Relaxed crystal structures

Zr5CuSi3 (P63/mcm), relaxed in r2SCAN:
{"group": "P6_3/mcm", "cell": {"a": 8.17, "c": 5.657}, "sites": [["Zr", "4d", "1/3", "2/3", 0], ["Zr", "6g", 0.2778, 0, 0.25], ["Cu", "2b", 0, 0, 0], ["Si", "6g", 0.6204, 0, 0.25]]}

Zr3V2Ge3B (P63/mcm), relaxed in r2SCAN:
{"group": "P6_3/mcm", "cell": {"a": 7.897, "c": 5.32}, "sites": [["V", "4d", "1/3", "2/3", 0], ["Zr", "6g", 0.2488, 0, 0.25], ["B", "2b", 0, 0, 0], ["Ge", "6g", 0.5982, 0, 0.25]]}

Zr3Nb2BeGe3 (P63/mcm), relaxed in r2SCAN:
{"group": "P6_3/mcm", "cell": {"a": 8.053, "c": 5.497}, "sites": [["Nb", "4d", "1/3", "2/3", 0], ["Zr", "6g", 0.2648, 0, 0.25], ["Be", "2b", 0, 0, 0], ["Ge", "6g", 0.6117, 0, 0.25]]}

Zr3Mo2Ge3B (P63/mcm), relaxed in r2SCAN:
{"group": "P6_3/mcm", "cell": {"a": 7.907, "c": 5.345}, "sites": [["Mo", "4d", "1/3", "2/3", 0], ["Zr", "6g", 0.2487, 0, 0.25], ["B", "2b", 0, 0, 0], ["Ge", "6g", 0.5989, 0, 0.25]]}

Sc2Zr3Ge3B (P63/mcm), relaxed in r2SCAN:
{"group": "P6_3/mcm", "cell": {"a": 8.096, "c": 5.699}, "sites": [["Sc", "4d", "1/3", "2/3", 0], ["Zr", "6g", 0.239, 0, 0.25], ["B", "2b", 0, 0, 0], ["Ge", "6g", 0.6041, 0, 0.25]]}
